Relaxed crystal structures

Na2Si2O5 (Ccc2), relaxed in HSE06:
{"group": "Ccc2", "cell": {"a": 6.415, "b": 15.592, "c": 4.975}, "sites": [["Na", "8d", 0.1654, 0.0666, 0.04], ["Si", "8d", 0.148, 0.3436, 0.5187], ["O", "4c", 0.25, 0.25, 0.5661], ["O", "8d", 0.0616, 0.3495, 0.2077], ["O", "8d", 0.1917, 0.0809, 0.5688]]}

Na2Si2O5 (Pbcn), relaxed in HSE06:
{"group": "Pbcn", "cell": {"a": 6.418, "b": 4.91, "c": 15.493}, "sites": [["Na", "8d", 0.098, 0.2368, 0.0597], ["Si", "8d", 0.1046, 0.2957, 0.8432], ["O", "4c", 0, 0.76, 0.25], ["O", "8d", 0.0478, 0.2386, 0.5784], ["O", "8d", 0.1797, 0.384, 0.3482]]}

Nd2Pd2O5 (P42/m), relaxed in HSE06:
{"group": "P4_2/m", "cell": {"a": 6.589, "c": 5.558}, "sites": [["Nd", "4j", 0.1065, 0.2613, 0], ["Pd", "4j", 0.4047, 0.6952, 0], ["O", "2e", 0, 0, 0.25], ["O", "8k", 0.199, 0.5982, 0.2415]]}

Nd2Pd2O5 (P42/m), relaxed in r2SCANh:
{"group": "P4_2/m", "cell": {"a": 6.588, "c": 5.562}, "sites": [["Nd", "4j", 0.1069, 0.2616, 0], ["Pd", "4j", 0.4042, 0.6949, 0], ["O", "2e", 0, 0, 0.25], ["O", "8k", 0.1977, 0.5973, 0.2413]]}

Li2Si2O5 (Pbcn), relaxed in HSE06:
{"group": "Pbcn", "cell": {"a": 5.671, "b": 4.814, "c": 14.652}, "sites": [["Li", "8d", 0.0993, 0.1907, 0.051], ["Si", "8d", 0.094, 0.3047, 0.8519], ["O", "4c", 0, 0.7562, 0.25], ["O", "8d", 0.0766, 0.2099, 0.5685], ["O", "8d", 0.1518, 0.3612, 0.3617]]}
